Relaxed surfaces of AuYO2 (R-3m)

Miller indices refer to the conventional cell with roughly a = 3.6 Å, c = 17.9 Å. A slab's termination, or an adsorbate's site, needn't be the most stable one. Unless it was free, the lattice is the bulk crystal's, which may come from another functional.

A (01-12) slab (5 Au, 10 O and 5 Y atoms), relaxed in r2SCAN:
20
Lattice="3.5558 0 0 0 6.3667 0 0 0 28.2621" pbc="T T F"
O 0 2.49 7.786
Y 1.778 1.426 8.435
Au 0 4.395 8.394
O 0 6.348 8.903
O 1.778 1.403 10.634
Y 0 0.061 11.175
Au 1.778 3.311 11.279
O 1.778 5.225 11.892
O 0 0.481 13.441
Au 0 2.395 14.131
Y 1.778 5.578 14.131
O 0 4.309 14.821
O 1.778 5.931 16.37
Au 1.778 1.479 16.983
Y 0 4.729 17.087
O 1.778 3.387 17.628
O 0 4.808 19.359
Y 1.778 3.364 19.827
Au 0 0.394 19.868
O 0 2.3 20.476
